Relaxed point defects in Sr4Li4AsSb3 (Pm)

Each is one defect in a periodic cell, named by the atoms that it adds and removes. Nearby atoms may have rearranged, and its site needn't be the most stable one. Unless it was free, the lattice is the bulk crystal's, which may come from another functional.

Sb in place of one Sr atom (As4Li16Sb13Sr15, charge -2, atomic moments summing to 0.4 μB), loosely relaxed in r2SCAN:
48
Lattice="-7.9491 0 -8.3921 7.977 0 -8.4187 7.963 -9.494 -0.0133" pbc="T T T"
Sr 0.092 -2.263 -14.336
Sb 8.358 -8.252 -13.831
As 2.158 -4.696 -13.469
Li 5.787 -9.371 -13.302
Li 5.116 -4.714 -13.265
As 2.618 -0.163 -13.238
Li 2.666 -7.005 -12.087
Li 2.727 -2.485 -12.031
Sb 5.808 -2.368 -11.92
Sb -2.144 -2.296 -11.866
Sb 5.606 -7.021 -11.802
Sr 8.044 -4.818 -11.175
Sr 8.038 -9.432 -10.873
Sr 0.073 -4.689 -10.838
Sr 11.999 -9.454 -10.29
Sr 4.021 -9.42 -10.266
Sr 4.028 -4.695 -10.063
Sb 1.804 -7.075 -9.351
Sb 9.76 -7.057 -9.238
Sb 1.808 -2.295 -9.21
Li 6.644 -7.031 -9.062
Li 6.753 -2.399 -9.11
Li -1.324 -2.312 -9.074
Li -1.14 -7.099 -8.885
Li 1.059 -9.273 -7.932
Li 9.282 -9.437 -7.751
Li 9.193 -4.686 -7.811
Sb 6.097 -0.035 -7.757
Sb 6.161 -9.438 -7.671
Sb -1.857 -4.699 -7.645
Sb 6.177 -4.697 -7.579
Li 0.732 -5.742 -6.889
Sr -4.007 -2.368 -6.67
Sr 3.781 -7.113 -6.59
Sr 11.943 -7.125 -6.609
Sr 3.937 -2.288 -6.588
Sr 0.088 -2.421 -6.085
Sr 7.975 -7.05 -5.972
As 10.046 -9.445 -5.076
Li 5.347 -9.441 -4.933
Li 5.183 -4.688 -4.876
As 2.361 -4.582 -4.897
Li 2.542 -7.041 -3.688
Li 2.657 -2.28 -3.667
Sb 5.79 -7.064 -3.477
Sr 8.007 -9.446 -2.643
Sr 4.004 -4.696 -1.852
Sb 1.746 -2.303 -0.832

Sb in place of one Sr atom (As4Li16Sb13Sr15, charge -4, atomic moments summing to 0.4 μB), relaxed in r2SCAN:
48
Lattice="-7.9491 0 -8.3921 7.977 0 -8.4187 7.963 -9.494 -0.0133" pbc="T T T"
Sr 0.163 -2.198 -14.29
Sr 8.256 -7.12 -14.161
As 2.331 -4.706 -13.482
Li 5.141 -9.457 -13.14
Li 5.158 -4.787 -13.144
As 2.156 -0.167 -13.005
Li 2.819 -7.114 -12.257
Li 2.737 -2.506 -11.922
Sb 5.803 -7.123 -11.778
Sb 5.824 -2.526 -11.751
Sb -2.156 -2.229 -11.738
Sr 0.021 -4.654 -11.249
Sr 8.053 -9.414 -10.67
Sr 8.064 -4.824 -10.653
Sr 4.075 -0.051 -10.298
Sb 1.46 -7.132 -9.989
Sr 4.045 -9.335 -9.906
Sr 4.054 -4.884 -9.944
Li -1.231 -7.125 -9.126
Sb 9.959 -7.13 -9.115
Sb 1.893 -2.488 -9.121
Li -1.154 -2.442 -8.986
Li 6.815 -2.293 -8.992
Li 5.8 -7.114 -8.379
Li 1.284 -9.239 -7.993
Li 1.261 -5.004 -8.046
Sb 14.231 -9.447 -7.576
Sb -1.696 -4.8 -7.556
Li 9.447 -4.667 -7.635
Li 1.473 -0.095 -7.625
Sb 3.15 -7.046 -7.506
Sb 6.464 -4.605 -7.52
Sb -1.514 -0.144 -7.508
Sr 12.033 -7.128 -6.671
Sr 4.033 -2.489 -6.464
Sr -3.913 -2.282 -6.434
Sr 8.07 -7.123 -5.976
Sr 0.155 -2.565 -5.878
Li 4.504 -8.617 -5.584
Li 4.557 -5.579 -5.506
As 2.316 -0.045 -5.086
As 2.155 -4.566 -4.555
Li 2.835 -7.117 -3.749
Sb 5.747 -7.136 -3.47
Li 2.77 -2.233 -3.494
Sr 0.024 -0.108 -2.851
Sr 4.057 -4.706 -1.873
Sb 1.888 -2.25 -0.686

Li in place of one As atom (As3Li17Sb12Sr16, charge +2), relaxed in r2SCAN:
48
Lattice="-7.9491 0 -8.3921 7.977 0 -8.4187 7.963 -9.494 -0.0133" pbc="T T T"
Sr 7.953 -7.031 -14.334
Sr -0.009 -2.467 -14.342
As 2.194 -4.756 -13.461
Li 5.139 -4.779 -13.222
Li -2.808 0 -13.199
Li 2.855 -0.002 -13.184
Li 2.724 -7.125 -12.064
Li 2.738 -2.669 -11.943
Sb 5.655 -2.318 -11.904
Sb 5.759 -7.12 -11.824
Sb -2.203 -2.38 -11.812
Sr 0.064 -4.766 -10.949
Sr 8.031 -4.725 -10.948
Sr -0.033 -0.006 -10.803
Sr 4.045 -4.792 -10.112
Sr -3.976 -0.002 -10.119
Sr 4.085 -0.006 -9.995
Sb 1.758 -7.127 -9.207
Sb 9.742 -7.131 -9.242
Sb 1.792 -2.377 -9.215
Li -1.236 -7.153 -9.027
Li 6.733 -7.082 -9.033
Li -1.246 -2.407 -9.019
Li 6.719 -2.336 -9.04
Li 1.124 -9.493 -7.88
Li 1.261 -4.752 -7.771
Li 9.257 -4.762 -7.762
Li 1.319 -0.009 -7.692
Sb -1.761 -4.779 -7.61
Sb 6.202 -4.722 -7.619
Sb -1.81 0 -7.595
Sb 6.231 -0.003 -7.525
Sr 3.988 -6.947 -6.714
Sr -3.972 -2.549 -6.693
Sr 11.878 -7.141 -6.628
Sr 3.91 -2.366 -6.598
Sr 8.018 -7.099 -5.955
Sr 0.058 -2.41 -5.94
As 10.135 -9.493 -5.029
As 2.179 -4.737 -4.992
Li 5.695 -9.488 -4.937
Li 5.128 -4.719 -4.808
Li 2.711 -2.357 -3.643
Sb 5.641 -7.179 -3.494
Li 2.717 -6.843 -3.539
Sr 0.104 -0.003 -2.572
Sr 4.022 -4.711 -1.719
Sb 1.748 -2.371 -0.782

Li in place of one As atom (As3Li17Sb12Sr16, charge +4), relaxed in r2SCAN:
48
Lattice="-7.9491 0 -8.3921 7.977 0 -8.4187 7.963 -9.494 -0.0133" pbc="T T T"
Sr 7.84 -6.942 -14.369
Sr -0.128 -2.569 -14.361
As 2.139 -4.705 -13.422
Li 5.26 -9.493 -13.197
Li 5.068 -4.77 -13.215
Li 2.581 -7.17 -12.04
Sb 5.632 -2.256 -11.95
Li 2.739 -2.663 -11.914
Sb 5.675 -7.129 -11.835
Sb -2.283 -2.368 -11.817
Sr -0.006 -4.756 -10.926
Sr 7.957 -4.741 -10.937
Sr 7.784 -9.49 -10.679
Sr 3.97 -4.799 -10.152
Sr -4.064 -0.007 -10.107
Sr 4.031 -0.007 -9.916
Sb 9.682 -7.144 -9.256
Sb 1.703 -7.131 -9.151
Sb 1.712 -2.355 -9.24
Li -1.326 -7.142 -9.028
Li 6.609 -7.065 -9.034
Li -1.358 -2.42 -9.019
Li 6.637 -2.349 -9.046
Li -6.929 -0.01 -7.913
Li 1.28 -4.779 -7.817
Li 9.244 -4.733 -7.836
Sb 6.101 -4.694 -7.664
Sb -1.86 -4.804 -7.648
Li 1.189 -0.006 -7.632
Sb -1.945 0 -7.54
Sb 6.223 -0.003 -7.47
Sr 3.946 -6.911 -6.719
Sr -4.021 -2.588 -6.701
Sr 11.79 -7.148 -6.596
Sr 3.826 -2.344 -6.583
Sr 7.982 -6.881 -6.031
Sr 0.023 -2.614 -6.015
Li -0.839 0 -5.094
As 2.125 -4.793 -5.004
As 1.867 -0.002 -5.004
Li 4.766 -9.492 -4.833
Li 5.053 -4.718 -4.808
Li 2.567 -2.347 -3.631
Sb 5.619 -7.243 -3.546
Li 2.742 -6.838 -3.506
Sr 0.027 -0.004 -2.387
Sr 3.958 -4.7 -1.742
Sb 1.689 -2.373 -0.748

Li in place of one As atom (As3Li17Sb12Sr16, charge -2, atomic moments summing to 0.5 μB), loosely relaxed in r2SCAN:
48
Lattice="-7.9491 0 -8.3921 7.977 0 -8.4187 7.963 -9.494 -0.0133" pbc="T T T"
Sr 7.983 -7.123 -14.313
Sr 0.06 -2.36 -14.299
As 2.228 -4.818 -13.422
Li 2.232 -0.008 -13.392
Li 5.183 -9.491 -13.204
Li 5.162 -4.763 -13.22
Li 2.729 -7.138 -12.054
Li 2.723 -2.53 -12.004
Sb 5.732 -7.126 -11.799
Sb -2.237 -2.374 -11.794
Sb 5.825 -2.403 -11.842
Sr 8.077 -4.792 -10.988
Sr 0.13 -4.69 -11.008
Sr 0.122 -0.016 -10.921
Sr 3.999 -0.02 -10.242
Sr 4.08 -4.77 -10.121
Sr -3.928 -0.002 -10.033
Sb 1.773 -7.1 -9.272
Sb 9.782 -7.102 -9.169
Sb 1.814 -2.415 -9.133
Li -1.239 -7.109 -9.046
Li 6.766 -7.118 -9.022
Li -1.219 -2.379 -9.006
Li 6.74 -2.37 -9.039
Li 1.195 -9.467 -7.862
Li 1.279 -4.764 -7.718
Li 9.259 -4.738 -7.727
Li 1.323 -0.019 -7.711
Sb -1.783 -4.749 -7.569
Sb 6.202 -4.746 -7.58
Sb -1.703 -0.004 -7.57
Sb 6.145 -0.002 -7.629
Sr 3.923 -7.111 -6.621
Sr 11.901 -7.137 -6.623
Sr -4.049 -2.382 -6.565
Sr 3.951 -2.36 -6.602
Sr 8.03 -7.109 -5.933
Sr 0.064 -2.394 -5.917
As 2.209 -4.686 -5.008
As 2.2 -0.007 -5.005
Li 5.148 -4.735 -4.82
Li -2.639 -0.007 -4.84
Li 2.701 -6.985 -3.618
Li 2.722 -2.354 -3.647
Sb 5.779 -7.105 -3.444
Sr 8.048 -9.489 -2.589
Sr 4.051 -4.733 -1.724
Sb 1.776 -2.391 -0.828

Li in place of one As atom (As3Li17Sb12Sr16, charge -4), loosely relaxed in r2SCAN:
48
Lattice="-7.9491 0 -8.3921 7.977 0 -8.4187 7.963 -9.494 -0.0133" pbc="T T T"
Sr 7.983 -7.18 -14.32
Sr 0.086 -2.317 -14.308
As 2.245 -4.811 -13.411
Li 2.248 -0.003 -13.396
Li 5.103 -4.759 -13.202
Li -2.785 -0.004 -13.178
Li 2.731 -7.116 -12.049
Li 2.773 -2.54 -12.023
Sb 5.705 -7.12 -11.797
Sb -2.249 -2.377 -11.782
Sb 5.824 -2.42 -11.828
Sr 8.079 -9.493 -10.961
Sr 8.083 -4.814 -11.008
Sr 0.159 -4.675 -11.023
Sr 3.972 -0.004 -10.3
Sr 4.081 -4.783 -10.062
Sr 4.034 -9.491 -9.98
Sb 1.769 -7.092 -9.269
Sb 9.779 -7.075 -9.151
Li -1.274 -7.107 -9.057
Sb 1.811 -2.421 -9.134
Li 6.742 -2.38 -9.053
Li 6.748 -7.121 -9.01
Li -1.218 -2.379 -9.012
Li 1.205 -9.485 -7.865
Li 1.283 -4.773 -7.698
Li 9.27 -4.721 -7.73
Li 1.314 -0.013 -7.741
Sb 6.118 -0.005 -7.67
Sb -1.791 -4.752 -7.559
Sb 6.216 -4.748 -7.562
Sb -1.662 -0.003 -7.571
Sr 3.872 -7.171 -6.551
Sr 11.894 -7.149 -6.643
Sr 3.945 -2.365 -6.609
Sr -4.045 -2.341 -6.579
Sr 8.049 -7.1 -5.933
Sr 0.068 -2.387 -5.911
As 2.214 -4.666 -5.013
As 2.209 -0.004 -5.015
Li 5.185 -4.741 -4.83
Li -2.632 -0.012 -4.822
Li 2.718 -2.362 -3.651
Li 2.652 -6.988 -3.585
Sb 5.828 -7.093 -3.452
Sr 8.043 -9.471 -2.6
Sr 4.053 -4.737 -1.737
Sb 1.781 -2.412 -0.866

Li in place of one As atom (As3Li17Sb12Sr16, charge +1, atomic moments summing to 0.3 μB), loosely relaxed in r2SCAN:
48
Lattice="-7.9491 0 -8.3921 7.977 0 -8.4187 7.963 -9.494 -0.0133" pbc="T T T"
Sr 7.971 -7.01 -14.339
Sr 0.006 -2.476 -14.331
As 2.213 -4.813 -13.434
Li 2.416 -0.001 -13.358
Li 5.171 -9.492 -13.209
Li 5.169 -4.788 -13.214
Li 2.741 -7.141 -12.06
Li 2.708 -2.592 -11.993
Sb 5.736 -2.361 -11.87
Sb 5.781 -7.132 -11.816
Sb -2.197 -2.378 -11.808
Sr 0.078 -4.752 -10.95
Sr 8.049 -4.736 -10.949
Sr -0.008 -0.031 -10.82
Sr 4.066 -4.774 -10.137
Sr -3.934 -0.001 -10.094
Sr 4.094 -0.024 -10.077
Sb 1.771 -7.117 -9.222
Sb 9.765 -7.139 -9.249
Sb 1.801 -2.384 -9.186
Li -1.24 -7.139 -9.032
Li 6.743 -7.101 -9.027
Li -1.252 -2.4 -9.004
Li 6.728 -2.347 -9.037
Li 1.113 -9.463 -7.888
Li 9.264 -4.774 -7.751
Li 1.281 -4.735 -7.754
Li 1.326 -0.012 -7.695
Sb -1.766 -4.765 -7.596
Sb 6.206 -4.738 -7.611
Sb -1.795 -0.005 -7.574
Sb 6.22 -0.001 -7.546
Sr 3.971 -6.973 -6.672
Sr 11.902 -7.145 -6.627
Sr -3.979 -2.526 -6.62
Sr 3.942 -2.364 -6.597
Sr 8.01 -7.117 -5.935
Sr 0.056 -2.392 -5.923
As 2.194 -4.686 -4.991
As 2.195 0.001 -5.01
Li 5.512 -9.487 -4.889
Li 5.15 -4.72 -4.806
Li 2.738 -6.888 -3.617
Li 2.727 -2.342 -3.644
Sb 5.705 -7.145 -3.462
Sr 0.095 -0.001 -2.578
Sr 4.042 -4.72 -1.728
Sb 1.769 -2.365 -0.765

Li in place of one As atom (As3Li17Sb12Sr16, charge +3, atomic moments summing to 0.2 μB), loosely relaxed in r2SCAN:
48
Lattice="-7.9491 0 -8.3921 7.977 0 -8.4187 7.963 -9.494 -0.0133" pbc="T T T"
Sr 7.864 -6.985 -14.357
Sr -0.1 -2.514 -14.356
As 2.148 -4.714 -13.423
Li 5.087 -4.763 -13.229
Li -2.68 0 -13.201
Li 2.577 -7.163 -12.04
Li 2.711 -2.565 -11.964
Sb 5.659 -2.262 -11.943
Sb 5.683 -7.127 -11.841
Sb -2.277 -2.369 -11.826
Sr -0.016 -4.76 -10.932
Sr 7.95 -4.736 -10.937
Sr -0.121 -0.002 -10.757
Sr 3.974 -4.774 -10.172
Sr -4.008 -0.005 -10.116
Sr 4.039 -0.006 -9.96
Sb 1.716 -7.125 -9.164
Sb 9.681 -7.137 -9.235
Sb 1.719 -2.368 -9.214
Li -1.329 -7.138 -9.03
Li 6.619 -7.085 -9.039
Li -1.35 -2.407 -9.024
Li 6.627 -2.351 -9.046
Li 1.278 -4.783 -7.806
Li 9.259 -4.727 -7.81
Li -6.854 -0.005 -7.819
Sb 6.099 -4.697 -7.66
Sb -1.856 -4.804 -7.643
Sb -1.924 -0.001 -7.556
Li 1.15 -0.008 -7.635
Sb 6.193 0 -7.506
Sr 3.937 -6.946 -6.702
Sr -4.026 -2.548 -6.682
Sr 11.805 -7.151 -6.589
Sr 3.839 -2.349 -6.569
Sr 7.97 -6.897 -6.018
Sr 0.014 -2.609 -6
Li -0.942 -0.006 -5.058
As 2.133 -4.784 -4.982
As 1.843 -0.001 -4.991
Li 4.602 -9.487 -4.806
Li 5.072 -4.729 -4.818
Li 2.705 -6.937 -3.555
Li 2.563 -2.338 -3.625
Sb 5.646 -7.233 -3.536
Sr 0.01 -0.001 -2.355
Sr 3.96 -4.727 -1.767
Sb 1.702 -2.376 -0.754

Li in place of one As atom (As3Li17Sb12Sr16, charge -1, atomic moments summing to 0.2 μB), loosely relaxed in r2SCAN:
48
Lattice="-7.9491 0 -8.3921 7.977 0 -8.4187 7.963 -9.494 -0.0133" pbc="T T T"
Sr 7.978 -7.069 -14.342
Sr 0.022 -2.436 -14.318
As 2.233 -4.802 -13.409
Li 2.233 -0.018 -13.386
Li 5.178 -9.492 -13.218
Li 5.17 -4.766 -13.221
Li 2.728 -7.134 -12.055
Li 2.702 -2.516 -12.01
Sb 5.764 -7.137 -11.816
Sb -2.216 -2.366 -11.804
Sb 5.807 -2.389 -11.846
Sr 8.075 -4.767 -10.98
Sr 0.119 -4.719 -10.985
Sr 0.086 -0.011 -10.866
Sr 4.037 -0.018 -10.174
Sr 4.056 -4.768 -10.131
Sr -3.95 -0.003 -10.093
Sb 1.778 -7.113 -9.239
Sb 9.766 -7.113 -9.183
Sb 1.808 -2.394 -9.151
Li -1.233 -7.113 -9.043
Li 6.756 -7.109 -9.021
Li -1.225 -2.38 -9.005
Li 6.741 -2.365 -9.048
Li -6.79 -0.003 -7.845
Li 1.301 -4.753 -7.725
Li 9.277 -4.757 -7.734
Li 1.322 -0.01 -7.696
Sb 14.134 -9.493 -7.615
Sb -1.767 -4.752 -7.575
Sb 6.209 -4.744 -7.593
Sb -1.744 -0.002 -7.578
Sr 3.944 -7.033 -6.656
Sr 11.878 -7.127 -6.622
Sr -4.014 -2.443 -6.609
Sr 3.934 -2.372 -6.604
Sr 8.044 -7.105 -5.919
Sr 0.076 -2.396 -5.912
As 2.212 -4.707 -5.002
As 2.208 -0.006 -5
Li 5.322 -9.477 -4.859
Li 5.151 -4.727 -4.81
Li 2.719 -6.996 -3.613
Li 2.722 -2.371 -3.644
Sb 5.773 -7.109 -3.438
Sr 8.07 -9.485 -2.591
Sr 4.04 -4.728 -1.709
Sb 1.783 -2.389 -0.816

Li in place of one As atom (As3Li17Sb12Sr16, charge -3, atomic moments summing to 0.2 μB), loosely relaxed in r2SCAN:
48
Lattice="-7.9491 0 -8.3921 7.977 0 -8.4187 7.963 -9.494 -0.0133" pbc="T T T"
Sr 7.997 -7.167 -14.32
Sr 0.074 -2.334 -14.299
As 2.242 -4.822 -13.412
Li 2.231 -0.004 -13.407
Li 5.122 -4.758 -13.215
Li -2.792 0.001 -13.177
Li 2.736 -7.12 -12.055
Li 2.74 -2.537 -12.019
Sb 5.719 -7.126 -11.801
Sb -2.244 -2.37 -11.789
Sb 5.818 -2.407 -11.836
Sr 8.099 -9.492 -10.95
Sr 8.079 -4.823 -11.021
Sr 0.143 -4.674 -11.01
Sr 4.004 -0.004 -10.257
Sr 4.077 -4.781 -10.107
Sr 4.036 -9.491 -9.992
Sb 1.777 -7.087 -9.28
Sb 9.779 -7.086 -9.146
Sb 1.817 -2.411 -9.131
Li -1.249 -7.105 -9.044
Li 6.738 -7.117 -9.015
Li -1.214 -2.371 -9.008
Li 6.739 -2.381 -9.045
Li 1.216 -9.492 -7.878
Li 1.274 -4.769 -7.713
Li 9.26 -4.726 -7.736
Li 1.316 -0.02 -7.717
Sb 6.195 -4.753 -7.57
Sb -1.782 -4.748 -7.563
Sb -1.679 -0.004 -7.56
Sb 6.126 -0.006 -7.644
Sr 3.892 -7.164 -6.573
Sr 11.907 -7.138 -6.629
Sr 3.95 -2.36 -6.6
Sr -4.062 -2.339 -6.581
Sr 8.038 -7.097 -5.937
Sr 0.067 -2.4 -5.916
As 2.213 -4.675 -5.028
As 2.201 -0.004 -5.01
Li 5.169 -4.741 -4.831
Li -2.619 -0.005 -4.827
Li 2.718 -2.366 -3.652
Li 2.662 -6.99 -3.587
Sb 5.812 -7.094 -3.442
Sr 8.048 -9.479 -2.594
Sr 4.056 -4.727 -1.719
Sb 1.77 -2.415 -0.87

Li in place of one Sb atom (As4Li17Sb11Sr16, charge +2), relaxed in r2SCAN:
48
Lattice="-7.9491 0 -8.3921 7.977 0 -8.4187 7.963 -9.494 -0.0133" pbc="T T T"
Sr 7.994 -7.12 -14.375
Sr 0.043 -2.372 -14.343
As 2.252 -0.002 -13.477
As 2.216 -4.728 -13.392
Li 5.184 -9.49 -13.278
Li 5.155 -4.738 -13.218
Li 2.727 -7.094 -12.055
Li 2.724 -2.359 -12.066
Sb 5.74 -2.37 -11.862
Sb 5.767 -7.128 -11.841
Sb -2.204 -2.366 -11.812
Sr 0.154 -0.003 -11.107
Sr 0.099 -4.768 -10.955
Sr 8.067 -4.731 -10.985
Sr 3.999 -4.732 -10.151
Sr -4.016 0 -10.231
Sr 4.046 -0.006 -10.131
Sb 1.789 -7.125 -9.213
Li 6.718 -6.947 -9.165
Sb 9.638 -7.203 -9.147
Li -1.25 -2.533 -9.149
Sb 1.679 -2.306 -9.134
Li -1.229 -7.139 -9.045
Li 6.726 -2.38 -9.043
Li 6.812 -9.491 -7.826
Li 1.265 -4.77 -7.765
Li 9.22 -4.736 -7.775
Li -6.682 -0.007 -7.741
Sb 6.172 -4.777 -7.566
Sb -1.784 -4.727 -7.612
Li 1.781 -0.012 -7.584
Sb 6.164 -0.007 -7.592
Sr 3.871 -7.064 -6.6
Sr 11.918 -7.071 -6.622
Sr -4.091 -2.431 -6.612
Sr 3.946 -2.419 -6.599
Sr 8.07 -6.983 -5.863
Sr 0.104 -2.517 -5.851
As 2.196 -4.77 -4.994
As 2.158 -0.001 -4.994
Li 5.169 -4.753 -4.821
Li -2.962 -0.009 -4.744
Li 2.699 -7.152 -3.66
Li 2.721 -2.413 -3.647
Sb 5.736 -7.137 -3.47
Sr 0.05 -0.008 -2.566
Sr 3.987 -4.778 -1.758
Sb 1.771 -2.383 -0.818

Li in place of one Sb atom (As4Li17Sb11Sr16, charge +4), loosely relaxed in r2SCAN:
48
Lattice="-7.9491 0 -8.3921 7.977 0 -8.4187 7.963 -9.494 -0.0133" pbc="T T T"
Sr 3.754 -2.535 -14.966
Sr 7.886 -7.13 -14.396
Sr -0.066 -2.375 -14.382
As 2.232 -0.003 -13.533
As 2.132 -4.712 -13.363
Li 5.046 -9.493 -13.327
Li 5.232 -4.709 -13.178
Li 2.64 -7.073 -12.046
Li 2.636 -2.375 -12.045
Sb 5.686 -2.353 -11.906
Sb 5.702 -7.149 -11.82
Sb -2.263 -2.349 -11.807
Sr 0.095 0 -11.243
Sr 0.034 -4.781 -10.951
Sr 7.993 -4.726 -10.961
Sr -4.169 -0.008 -10.35
Sr 3.953 -4.75 -10.17
Sr 3.992 -0.001 -10.245
Sb 1.712 -7.131 -9.207
Li 6.731 -6.985 -9.188
Li -1.215 -2.519 -9.184
Sb 9.616 -7.262 -9.108
Li 6.604 -2.354 -9.067
Sb 1.656 -2.247 -9.093
Li 0.685 -0.008 -7.906
Li 1.168 -4.763 -7.781
Li 9.133 -4.751 -7.791
Li -6.664 -0.007 -7.743
Sb 6.137 -4.845 -7.611
Sb -1.83 -4.652 -7.599
Sb 5.93 -0.004 -7.595
Li 3.016 -0.004 -7.396
Sr 3.746 -6.958 -6.56
Sr 11.901 -6.858 -6.55
Sr 3.928 -2.643 -6.534
Sr 8.032 -6.968 -5.83
Sr 0.085 -2.531 -5.825
As 2.114 -4.789 -4.958
As 2.05 -0.003 -5.025
Li 5.216 -4.783 -4.769
Li 4.858 -9.491 -4.703
Li 2.624 -7.129 -3.64
Li 2.626 -2.442 -3.638
Sb 5.674 -7.145 -3.499
Sr 7.912 -9.491 -2.581
Sr 3.949 -4.759 -1.759
Sb 1.695 -2.376 -0.799
Li 6.594 -7.13 -0.664

Li in place of one Sb atom (As4Li17Sb11Sr16, charge -2, atomic moments summing to 0.5 μB), loosely relaxed in r2SCAN:
48
Lattice="-7.9491 0 -8.3921 7.977 0 -8.4187 7.963 -9.494 -0.0133" pbc="T T T"
Sr 0.052 -2.363 -14.323
Sr 8.027 -7.121 -14.23
As 2.228 -0.036 -13.498
As 2.206 -4.712 -13.361
Li 5.165 -9.478 -13.244
Li 5.149 -4.757 -13.245
Li 2.725 -7.135 -12.062
Li 2.726 -2.342 -12.063
Sb 5.71 -7.125 -11.829
Sb -2.176 -2.371 -11.828
Sb 5.782 -2.379 -11.843
Sr 8.109 -4.831 -10.953
Sr 0.086 -4.749 -10.95
Sr 8.098 -9.41 -10.935
Sr 11.954 -9.405 -10.161
Sr 4.033 -4.726 -10.173
Sr -3.937 -0.026 -10.156
Li 9.763 -7.131 -9.252
Sb 1.795 -7.125 -9.212
Sb 1.794 -2.372 -9.228
Li -1.255 -7.118 -8.992
Li 6.667 -7.115 -9.007
Li -1.234 -2.363 -9.026
Li 6.719 -2.378 -9.046
Li 9.267 -4.761 -7.705
Li 1.297 -4.748 -7.738
Li -6.674 -0.004 -7.713
Li 1.28 0 -7.688
Sb 14.19 -9.492 -7.598
Sb -1.74 -4.743 -7.566
Sb 6.173 -4.737 -7.604
Sb -1.789 -0.013 -7.585
Sr 11.822 -7.127 -6.68
Sr 3.924 -2.329 -6.651
Sr 3.943 -7.113 -6.646
Sr -4.042 -2.404 -6.621
Sr 8.012 -7.131 -5.95
Sr 0.034 -2.394 -5.914
As 2.222 -4.701 -5.117
Li 5.148 -4.732 -4.856
As 2.191 -0.04 -4.931
Li -2.817 -0.004 -4.83
Li 2.691 -7.099 -3.739
Li 2.73 -2.407 -3.662
Sb 5.802 -7.122 -3.462
Sr 0.06 -0.002 -2.525
Sr 3.999 -4.842 -1.734
Sb 1.773 -2.383 -0.805

Li in place of one Sb atom (As4Li17Sb11Sr16, charge -4), loosely relaxed in r2SCAN:
48
Lattice="-7.9491 0 -8.3921 7.977 0 -8.4187 7.963 -9.494 -0.0133" pbc="T T T"
Sr 0.042 -2.369 -14.33
Sr 8.035 -7.124 -14.205
As 2.219 -0.049 -13.508
As 2.198 -4.689 -13.351
Li 5.161 -9.467 -13.248
Li 5.157 -4.77 -13.239
Li 2.736 -7.116 -12.115
Li 2.72 -2.332 -12.065
Sb 5.684 -7.114 -11.833
Sb -2.168 -2.369 -11.824
Sb 5.767 -2.383 -11.832
Sr 0.099 -4.757 -10.958
Sr 8.08 -9.398 -10.925
Sr 8.128 -4.852 -10.89
Sr 11.94 -9.4 -10.153
Sr 3.997 -4.729 -10.179
Sr -3.937 -0.008 -10.157
Sb 1.783 -7.126 -9.203
Li 9.749 -7.129 -9.233
Sb 1.781 -2.389 -9.215
Li -1.278 -7.127 -8.997
Li 6.666 -7.128 -8.996
Li -1.213 -2.361 -9.012
Li 6.701 -2.372 -9.04
Li 1.305 -4.745 -7.734
Li 9.317 -4.739 -7.711
Li -6.663 -0.006 -7.724
Li 1.255 -0.031 -7.747
Sb 6.14 -4.724 -7.61
Sb -1.811 -0.032 -7.572
Sb 6.247 -0.007 -7.57
Sb -1.705 -4.739 -7.55
Sr 3.943 -7.1 -6.652
Sr 11.831 -7.125 -6.748
Sr 3.893 -2.309 -6.667
Sr -4.047 -2.425 -6.626
Sr 8.05 -7.128 -6.022
Sr 0.028 -2.395 -5.871
As 2.229 -4.712 -5.087
Li 5.174 -4.73 -4.857
As 2.198 -0.046 -4.934
Li -2.825 -0.014 -4.829
Li 2.705 -7.104 -3.711
Li 2.726 -2.409 -3.641
Sb 5.822 -7.128 -3.496
Sr 8.025 -9.491 -2.55
Sr 4.012 -4.847 -1.713
Sb 1.781 -2.349 -0.809

Li in place of one Sb atom (As4Li17Sb11Sr16, charge +3, atomic moments summing to 0.2 μB), relaxed in r2SCAN:
48
Lattice="-7.9491 0 -8.3921 7.977 0 -8.4187 7.963 -9.494 -0.0133" pbc="T T T"
Sr 3.802 -2.49 -14.99
Sr 7.917 -7.118 -14.408
Sr -0.037 -2.379 -14.386
As 2.234 -0.002 -13.518
As 2.141 -4.717 -13.369
Li 4.997 -9.491 -13.305
Li 5.221 -4.707 -13.188
Li 2.652 -2.378 -12.062
Li 2.658 -7.106 -12.034
Sb 5.706 -2.359 -11.888
Sb 5.712 -7.134 -11.837
Sb -2.258 -2.363 -11.818
Sr 0.088 -0.002 -11.241
Sr 0.046 -4.752 -10.928
Sr 8.006 -4.747 -10.946
Sr 3.982 -0.005 -10.254
Sr 3.947 -4.741 -10.169
Sr -4.059 -0.005 -10.231
Sb 1.73 -7.128 -9.196
Sb 9.625 -7.263 -9.119
Li -1.341 -7.139 -9.051
Li 6.692 -7.054 -9.142
Li -1.264 -2.443 -9.136
Li 6.615 -2.361 -9.056
Sb 1.666 -2.246 -9.104
Li 0.368 -0.01 -8.036
Li 1.191 -4.751 -7.765
Li 9.152 -4.76 -7.775
Li -6.653 -0.006 -7.728
Sb 6.146 -4.828 -7.603
Sb -1.818 -4.674 -7.618
Sb 5.93 -0.006 -7.589
Li 2.779 -0.006 -7.439
Sr 3.784 -7.004 -6.572
Sr 11.89 -6.887 -6.56
Sr 3.924 -2.609 -6.537
Sr 8.041 -7.025 -5.859
Sr 0.075 -2.478 -5.849
As 2.119 -4.781 -4.967
As 2.082 -0.004 -4.977
Li 5.237 -4.785 -4.79
Li -3.013 0 -4.747
Li 2.63 -7.13 -3.655
Li 2.641 -2.404 -3.625
Sb 5.698 -7.142 -3.484
Sr -0.004 -0.004 -2.546
Sr 3.935 -4.765 -1.77
Sb 1.711 -2.38 -0.79
